Relaxed structures: amorphous As17Te64Se19

A learned potential made each cell by melting and quenching, and DFT then relaxed it at 0 K.

A cell of the glass, with its volume free (As16Se19Te63), relaxed in r2SCAN+rVV10:
98
Lattice="14.8698 0 0 0 14.8698 0 0 0 14.8698" pbc="T T T"
As 6.42 10.957 0.027
As 3.771 0.759 0.364
Te 13.798 9.255 0.433
Te 13.074 1.012 0.488
Se 2.724 5.378 0.583
Te 8.879 9.797 0.602
Te 14.195 6.044 0.657
Se 9.374 0.325 0.894
As 8.678 2.637 1.162
Se 10.627 4.148 1.208
Te 1.239 10.384 1.564
Se 14.028 3.746 1.847
Se 7.239 5.388 1.842
Te 1.112 14.285 1.853
Se 5.701 11.841 2.095
Te 11.795 12.415 2.068
Se 5.23 8.39 2.562
Se 12.81 8.962 2.8
As 1.871 3.278 2.892
As 5.083 5.968 2.862
As 11.929 3.437 3.069
Te 1.82 8.142 3.102
As 9.018 14.831 3.233
Te 4.466 2.599 3.27
Se 8.396 2.293 3.527
Te 8.157 11.379 3.529
As 2.116 12.533 3.509
As 14.22 7.221 3.685
Te 9.661 6.762 3.859
Te 11.643 14.48 3.886
Te 0.599 1.326 4.23
Te 7.203 8.48 4.307
Se 11.884 5.328 4.565
Te 1.831 5.056 4.84
Te 10.703 10.703 4.844
Se 0.15 12.4 4.938
Te 3.624 14.169 5.047
Te 6.122 5.816 5.311
Te 4.431 3.392 5.954
Te 13.938 8.582 6.049
Te 4.752 11.766 6.028
Te 7.395 12.365 6.096
Te 9.907 8.338 6.199
Te 6.372 1.308 6.457
Te 14.861 3.094 6.52
Se 11.169 1.574 6.574
Te 2.446 8.694 6.916
As 1.458 12.193 6.927
As 11.566 3.842 7.219
Te 9.001 4.547 7.441
Te 10.904 12.637 7.423
Te 13.507 0.773 7.521
Te 5.175 8.759 7.519
Te 13.841 6.644 7.948
Te 1.761 14.683 7.895
Te 1.908 6.122 8.224
Te 14.286 11.289 8.351
Te 7.67 2.444 8.646
As 4.602 5.245 8.839
Te 10.736 10.255 8.792
Se 8.326 7.874 9.546
As 8.125 10.217 9.503
Te 6.711 13.707 9.637
Te 10.7 14.436 9.728
Te 0.768 3.643 9.778
Te 1.146 9.688 9.829
Te 4.267 12.485 9.799
Te 12.185 3.475 9.893
Te 3.56 3.144 9.995
Te 4.985 9.768 10.116
Te 10.757 5.91 10.204
Se 0.71 13.961 10.183
Te 5.572 6.629 10.896
Te 12.421 12.865 11.202
Te 12.448 7.511 11.698
Te 8.671 3.265 11.929
Te 2.885 6.774 11.856
Se 8.416 10.746 11.868
As 8.12 13.129 11.905
Te 1.299 0.761 12.138
Te 6.399 1.705 12.21
Te 14.537 10.226 12.244
Te 0.194 4.415 12.55
Se 10.032 1.204 12.694
Te 12.521 2.069 12.847
Te 3.809 14.405 12.848
Te 3.74 10.606 13.196
Te 1.439 12.132 13.224
Se 11.171 12.92 13.442
As 2.736 4.093 13.47
Te 8.553 7.845 13.566
Se 6.806 13.212 13.956
Te 11.664 6.683 14.244
Te 6.637 5.918 14.287
Te 3.029 8.003 14.302
Se 1.815 2.088 14.711
Te 5.563 2.717 14.686
As 13.132 13.324 14.801

A cell of the glass, with its volume free (As18Se19Te65), relaxed in r2SCAN+rVV10:
102
Lattice="15.0526 0 0 0 15.0526 0 0 0 15.0526" pbc="T T T"
Te 9.36 12.963 0.15
Se 3.51 13.169 0.104
Te 3.058 7.359 0.184
Te 6.707 12.151 0.169
Te 3.993 0.954 0.315
Se 8.265 2.968 0.33
Se 14.801 5.218 0.504
Te 10.658 10.419 0.76
Te 9.821 6.454 0.916
Te 4.193 3.771 1.029
Te 11.895 2.148 1.582
Te 8.248 8.592 1.818
Te 1.2 8.9 1.781
Te 1.556 0.387 1.921
Te 13.302 13.311 1.877
Te 5.986 15.012 2.43
Te 6.154 6.619 2.455
Te 4.393 10.12 2.804
Te 6.821 11.504 2.996
Te 12.927 7.824 3.069
Te 7.978 4.751 3.225
As 2.514 2.412 3.26
Te 8.727 14.52 3.412
Te 14.093 0.298 3.576
Te 11.93 4.391 3.679
As 12.724 10.371 3.672
As 3.442 12.392 3.717
Te 0.443 3.818 3.98
Te 10.109 10.751 4.007
Te 2.155 6 4.14
Te 5.764 2.178 4.161
Te 1.011 11.557 4.17
As 3.485 0.938 5.043
Te 11.099 13.246 5.025
Te 11.248 6.824 5.081
Te 10.006 2.771 5.264
Te 6.946 8.099 5.615
Se 3.93 5.027 5.682
Te 0.86 13.783 5.849
As 14.586 8.342 5.918
Te 7.893 0.518 5.966
Te 8.45 5.004 6.018
Se 13.492 10.512 5.975
As 3.941 11.384 5.968
Se 6.128 12.417 5.95
Te 9.189 9.152 7.129
Se 12.885 7.201 7.241
Se 0.561 5.009 7.331
Te 9.595 13.646 7.336
Te 2.983 1.736 7.462
Se 2.693 12.869 7.509
Se 14.37 2.063 7.616
Te 5.251 7.84 7.727
As 2.839 4.395 7.809
Te 1.448 8.755 7.752
As 12.926 0.143 7.957
Te 6.465 2.965 8.006
As 7.017 11.643 8.104
As 12.514 3.497 8.284
Te 11.364 10.876 8.722
Se 5.082 10.215 8.767
Se 5.915 13.594 8.949
Te 0.432 10.986 9.03
Se 11.347 1.572 9.163
As 14.876 6.433 9.212
Te 8.751 4.452 9.329
Te 8.331 8.393 9.726
Se 14.005 14.012 9.775
Te 10.613 6.776 10.182
As 1.197 14.865 10.237
Te 13.326 9.77 10.448
As 6.474 5.28 10.531
Te 5.383 2.878 10.621
Te 13.27 4.72 10.561
Se 3.461 7.572 10.607
Te 9.335 11.362 10.649
Se 0.719 2.179 10.693
Te 1.619 5.87 11.113
As 6.587 13.938 11.305
Te 10.767 13.652 11.46
Te 2.911 9.843 11.731
Te 8.709 2.071 11.832
Se 4.405 14.92 11.881
Se 6.502 11.816 12.276
Te 0.938 13.879 12.648
Se 11.068 2.432 12.774
As 3.392 12.926 12.806
As 7.182 5.285 12.917
Te 0.246 8.42 12.945
Te 1.753 2.657 12.991
Te 7.547 7.901 12.998
Te 12.627 12.373 13.024
Te 11.127 9.305 13.241
As 9.949 6.899 13.326
Te 4.629 4.866 13.495
Te 4.421 9.382 14.045
Te 7.878 0.742 14.18
Te 13.295 6.91 14.272
Te 14.527 2.842 14.657
Te 12.374 14.781 14.716
Te 0.297 10.539 14.782
As 10.556 3.599 14.877

A cell of the glass, with its volume free (As16Se19Te63), relaxed in r2SCAN+rVV10:
98
Lattice="14.9098 0 0 0 14.9098 0 0 0 14.9098" pbc="T T T"
Se 1.541 0.2 0.144
As 0.921 2.521 0.228
As 1.238 9.673 0.303
Te 8.215 2.017 0.387
Te 8.505 8.007 0.434
Se 1.844 11.959 0.729
Se 8.806 12.039 0.735
Te 6.651 5.952 0.84
Te 4.675 2.739 1.225
Se 13.785 1.668 1.336
Se 11.297 14.428 1.282
Se 11.071 4.461 1.745
Te 13.041 7.57 1.664
Te 6.478 11.186 1.664
Te 12.783 12.37 1.788
Te 0.336 5.874 1.894
Te 3.892 9.304 2.017
Se 2.267 3.339 2.102
As 9.2 13.797 2.28
As 12.941 3.331 2.903
Te 14.454 9.628 2.911
Te 5.83 7.559 3.178
Te 2.063 11.919 3.33
As 10.722 10.559 3.613
Te 4.606 13.632 3.632
Te 7.691 4.659 3.687
Te 0.85 0.764 4.018
Te 6.935 0.494 4.347
Se 11.556 1.843 4.256
Te 5.318 3.293 4.317
Te 11.369 6.554 4.372
Se 9.86 12.67 4.402
Te 3.625 5.703 4.715
Te 14.428 13.376 4.804
Te 9.098 8.906 5.025
Te 14.139 5.435 5.236
Te 12.789 10.333 5.278
Te 3.24 0.432 5.39
Te 7.276 11.032 5.419
Te 5.062 9.343 5.653
Te 1.728 4.067 5.96
Te 8.751 3.5 6.124
As 13.009 1.738 6.207
Se 2.18 12.21 6.531
Te 1.131 9.813 6.725
Te 10.336 5.72 6.819
Se 12.963 14.329 6.806
Te 6.344 0.577 7.104
Te 5.735 6.936 7.251
Te 14.208 7.047 7.619
Te 11.195 11.082 7.702
Te 4.404 11.919 7.895
Te 8.644 14.29 8.084
Te 11.244 2.321 8.198
Se 10.458 8.654 8.195
Te 6.793 4.037 8.25
Te 0.888 0.965 8.446
Te 3.134 2.62 8.592
Te 3.028 7.201 8.713
Te 14.368 4.455 8.757
As 7.153 8.038 9.294
Te 0.723 10.547 9.418
Te 7.791 12.009 9.365
As 8.321 5.855 9.591
Te 13.067 11.68 9.996
Te 11.338 0.407 10.21
Te 4.805 0.827 10.172
As 11.801 8.293 10.227
Te 3.602 13.265 10.159
Te 11.425 5.655 10.547
Te 0.703 7.83 10.454
Se 5.207 4.315 10.701
As 3.955 6.401 11.029
Te 0.664 0.355 11.136
Te 0.615 4.789 11.161
Te 8.847 2.983 11.347
Se 5.766 7.966 11.284
As 6.962 13.301 11.502
As 7.359 5.162 11.797
Te 13.165 1.524 11.903
Te 9.998 9.172 11.986
Te 14.84 12.27 12.31
Se 8.905 14.301 12.539
Te 13.134 5.606 12.7
Te 6.841 11.035 12.738
As 7.463 1.29 12.87
Te 9.885 6.648 13.269
Se 2.767 9.551 13.25
As 3.416 0.187 13.438
Te 13.985 9.855 13.453
Se 3.994 2.506 13.583
Se 1.047 6.474 14.345
Te 10.459 3.468 14.367
As 4.521 8.446 14.419
As 5.038 11.943 14.468
Te 3.586 5.997 14.615
Te 11.618 10.758 14.707
Se 5.412 14.326 14.658

A cell of the glass, with its volume free (As18Se19Te65), relaxed in r2SCAN+rVV10:
102
Lattice="15.079 0 0 0 15.079 0 0 0 15.079" pbc="T T T"
As 12.758 4.271 0.08
Se 1.203 9.058 0.401
Se 0.965 1.228 0.688
Te 2.828 11.022 1.126
Se 4.808 2.314 1.156
Se 8.378 3.087 1.373
Te 10.289 0.146 1.506
Te 6.883 13.802 1.518
Te 4.071 13.956 1.647
Te 6.235 4.65 1.697
Te 2.366 3.134 1.771
Te 7.236 11.125 1.98
Te 7.862 7.326 2.13
Te 3.602 6.252 2.199
Te 0.86 14.202 2.205
As 10.32 9.693 2.549
Te 12.055 11.708 2.573
Te 12.11 7.764 3.031
Te 14.318 10.216 3.133
Te 11.768 1.968 3.217
Te 14.777 5.133 3.486
Te 9.936 6.051 3.48
Se 1.864 11.739 4.324
Te 2.079 8.456 4.396
Te 4.102 0.374 4.547
Te 0.304 0.621 4.453
Te 4.259 12.642 4.52
Te 7.817 0.905 4.601
As 7.34 11.333 4.607
Te 5.383 9.458 4.677
Te 12.735 14.902 4.787
Te 4.402 3.502 4.932
Te 9.645 2.93 4.974
Te 9.478 13.824 4.956
Te 9.576 10.034 5.068
Te 13.467 3.652 5.404
Te 1.401 5.975 5.584
Te 6.248 6.672 5.698
Te 13.97 9.638 5.927
Te 2.302 2.913 6.641
Te 6.635 3.965 6.635
As 1.59 9.928 6.569
As 8.839 7.433 6.666
Te 12.711 11.951 7.127
As 0.022 13.235 7.242
Te 3.449 0.313 7.321
As 11.251 5.032 7.322
Te 4.553 9.802 7.43
Te 4.988 12.681 7.365
Se 11.274 8.247 7.495
Te 3.837 6.821 7.592
Te 11.144 2.465 7.856
Te 8.57 13.271 7.87
Se 7.906 9.172 8.093
Te 14.363 0.326 8.488
Te 1.297 7.944 8.49
Te 11.201 14.266 8.537
Te 8.916 5.507 8.583
As 13.279 5.868 8.601
Se 1.127 12.015 9.022
As 10.093 9.528 9.068
Se 14.304 3.734 9.219
As 1.501 4.45 9.663
As 2.25 2.058 9.947
Se 13.303 9.54 10.086
Te 5.774 0.113 10.386
Te 4.734 2.843 10.424
Te 3.14 9.529 10.412
As 14.339 11.798 10.531
Te 7.712 12.748 10.619
Te 11.358 2.642 10.669
Te 8.732 1.667 10.781
Se 4.162 11.924 10.828
Te 12.352 6.188 11.065
Te 5.164 6.943 11.19
Te 9.674 7.726 11.172
Te 11.356 13.43 11.159
Te 14.34 14.951 11.471
Te 6.952 9.036 11.552
Se 1.535 5.593 11.764
As 14.037 8.162 11.923
As 9.111 14.477 12.096
Te 1.656 1.256 12.352
As 10.856 9.823 12.53
Te 0.634 10.926 12.593
As 3.308 12.791 12.895
Te 5.463 14.724 13.122
Se 13.833 3.09 13.339
Te 4.904 2.62 13.414
Te 5.599 5.622 13.665
As 0.784 4.35 13.799
Se 12.477 8.576 13.768
Se 4.31 11.001 14.119
As 9.111 3.503 14.221
Te 13.67 11.879 14.247
Se 13.875 14.416 14.155
Te 10.878 1.427 14.251
Se 10.752 5.323 14.261
Se 9.265 10.195 14.288
Te 7.751 8.03 14.363
Te 2.935 7.238 14.785
Se 14.466 6.021 14.943

A cell of the glass, with its volume free (As16Se19Te63), relaxed in r2SCAN+rVV10:
98
Lattice="14.966 0 0 0 14.966 0 0 0 14.966" pbc="T T T"
As 12.792 8.988 0.017
As 7.25 1.422 0.246
Se 5.218 2.751 0.41
As 13.821 5.584 0.583
Te 0.162 1.516 0.78
Se 11.866 6.948 0.922
Te 6.593 5.92 1.019
Te 1.188 8.585 1.226
Te 7.747 12.613 1.452
Te 2.122 14.587 1.464
Te 8.883 4.445 1.552
Te 7.255 8.516 1.608
Se 3.248 7.142 1.72
Te 4.051 11.618 1.759
Te 9.749 14.541 2.125
As 7.454 0.752 2.653
Te 11.678 2.088 2.678
Te 14.682 13.253 2.841
Te 1.74 10.648 3.029
Te 12.597 11.023 3.261
Te 3.794 0.727 3.508
Se 7.933 3.02 3.496
Te 1.494 4.129 3.672
Se 14.044 4.991 3.762
Te 13.696 0.618 4.006
As 2.799 6.404 4.012
Te 9.639 11.12 4.02
Te 4.956 4.857 4.145
As 8.286 7.301 4.648
Te 10.871 7.414 4.731
Te 5.136 12.3 4.768
Te 14.26 7.845 4.928
Te 10.706 3.263 5.034
Se 5.062 8.501 5.107
As 3.029 13.907 5.274
Te 7.543 9.748 5.466
Te 13.843 10.614 5.655
Te 7.537 13.859 5.829
Te 6.023 1.335 5.903
As 3.733 10.244 5.901
Te 13.224 3.865 6.063
Te 10.441 14.744 6.138
Se 0.991 0.985 6.546
Te 3.804 3.724 6.487
As 7.707 5.865 6.626
Te 10.556 11.974 6.771
Te 0.786 6.968 7.018
As 4.371 14.648 7.244
As 11.37 6.952 7.256
Se 9.794 5.174 7.592
Te 14.326 14.136 7.719
Se 4.713 10.429 8.094
Se 2.701 1.17 8.166
Te 7.051 7.748 8.408
Te 10.124 8.954 8.642
As 3.142 12.146 8.599
Te 5.429 4.209 8.745
Te 10.19 0.687 8.811
Te 12.258 2.537 8.825
Te 0.897 10.666 8.784
Te 14.18 6.008 9.186
Se 12.535 9.898 9.338
Te 12.022 12.434 9.296
Te 3.255 7.101 9.6
Te 6.173 1.718 9.656
Te 14.36 0.685 10.01
Te 1.569 4.846 10.012
Te 8.185 11.811 10.064
Te 7.584 6.383 10.751
Te 1.774 9.066 10.803
Se 6.099 10.626 10.978
Te 4.119 12.425 11.019
As 10.305 4.152 11.327
Te 10.144 7.39 11.389
Te 1.356 13.949 11.421
Se 9.249 1.959 11.737
Te 4.436 1.443 11.817
Se 14.905 11.862 11.939
Te 12.842 3.669 12.004
Te 9.071 12.775 12.492
Se 13.081 8.284 12.677
Te 3.994 5.363 12.867
As 11.293 11.433 12.884
Se 12.489 0.065 13.081
As 5.719 3.377 13.119
Se 9.533 5.455 13.183
Te 1.429 2.134 13.366
Te 0.034 6.702 13.441
Te 4.379 8.931 13.624
Te 10.255 1.058 13.896
Te 7.059 9.445 13.968
Te 3.313 11.436 14.084
Te 14.584 12.158 14.473
As 12.142 13.113 14.496
Te 6.207 14.09 14.513
Se 12.681 3.661 14.567
Te 2.211 4.456 14.756
Se 10.652 10.112 14.836

A cell of the glass, with its volume free (As18Se19Te65), relaxed in r2SCAN+rVV10:
102
Lattice="15.1476 0 0 0 15.1476 0 0 0 15.1476" pbc="T T T"
Te 12.213 2.919 0.191
Te 11.231 10.82 0.173
Te 3.261 14.294 0.287
Se 0.69 11.06 0.428
As 6.398 12.095 0.367
Se 2.764 7.864 0.664
Te 12.825 8.555 0.678
Te 8.749 1.881 0.768
Te 5.96 1.779 0.899
Te 9.268 5.344 1.043
Te 9.008 8.149 1.23
Te 12.656 13.471 1.182
Te 1.954 2.446 1.359
As 11.822 5.131 1.65
Te 6.344 8.13 1.809
As 10.186 13.842 2.133
Te 5.836 4.2 2.335
Te 0.557 4.656 2.439
As 0.742 9.873 2.534
Se 6.551 13.306 2.472
Te 13.426 0.69 2.676
Te 0.968 0.34 2.92
Te 3.321 10.088 3.178
Se 10.317 0.53 3.728
Te 10.262 11.71 3.715
Se 11.629 8.063 3.789
Te 14.877 11.968 3.832
Te 3.644 5.916 3.923
Te 12.101 3.964 4.041
As 6.737 11.461 4.012
As 6.358 2.537 4.301
Te 6.265 6.817 4.346
As 3.099 12.417 4.428
Te 4.042 1.441 5.06
Te 0.966 3.328 5.146
Te 9.494 4.068 5.23
Te 9.34 8.329 5.157
Te 13.173 6.727 5.261
Se 8.481 12.406 5.374
Te 2.134 7.622 5.658
Se 5.114 12.116 5.723
As 11.472 14.816 5.722
Se 13.266 1.298 6.085
Se 6.565 4.064 6.146
Te 12.679 10.788 6.182
Te 1.326 11.537 6.167
As 14.909 14.699 6.435
Te 5.599 0.045 6.797
Se 14.116 8.836 6.796
Te 0.682 5.408 6.899
Te 9.786 6.311 6.88
Te 4.737 8.33 7.215
Te 9.986 1.016 7.444
Se 1.387 0.845 7.493
Se 10.708 10.602 7.954
Te 6.733 2.211 8.302
Se 12.947 13.411 8.403
Te 4.159 5.354 8.645
Te 6.924 9.759 8.59
Te 3.07 10.335 8.636
Te 8.938 13.933 8.672
As 5.308 11.768 8.901
Te 14.033 3.392 9.197
As 10.985 12.442 9.533
Te 12.492 5.651 9.694
Te 2.536 14.938 9.721
Te 6.987 5.035 9.787
Te 3.042 2.97 9.946
Te 1.329 12.494 9.938
Te 14.394 9.603 10.043
As 13.817 14.998 10.01
Te 15.037 6.909 10.132
Te 10.299 8.469 10.207
Se 9.485 4.172 10.253
Te 6.602 0.376 10.56
Te 12.01 1.708 10.581
Te 3.306 7.055 10.721
As 6.906 7.465 11.461
Te 5.489 12.281 11.52
Te 4.678 1.928 11.902
Te 8.733 11.34 11.949
As 4.509 5.157 12.242
Te 13.437 13.499 12.156
Se 9.162 7.321 12.284
Te 2.285 9.733 12.406
Te 11.305 10.211 12.415
As 9.347 4.489 12.628
As 14.832 10.196 12.623
Te 10.968 0.07 12.817
Te 5.582 9.834 12.805
Te 2.292 13.604 12.781
Te 11.964 4.484 13.024
Te 8.659 1.765 13.119
Te 13.578 7.963 13.231
Se 6.042 6.522 13.523
Te 0.056 15.114 13.522
Se 2.952 4.605 14.003
As 1.633 6.609 14.026
Te 8.736 12.895 14.272
Se 5.625 14.089 14.409
As 2.876 10.123 14.933
Se 14.945 5.597 15.141
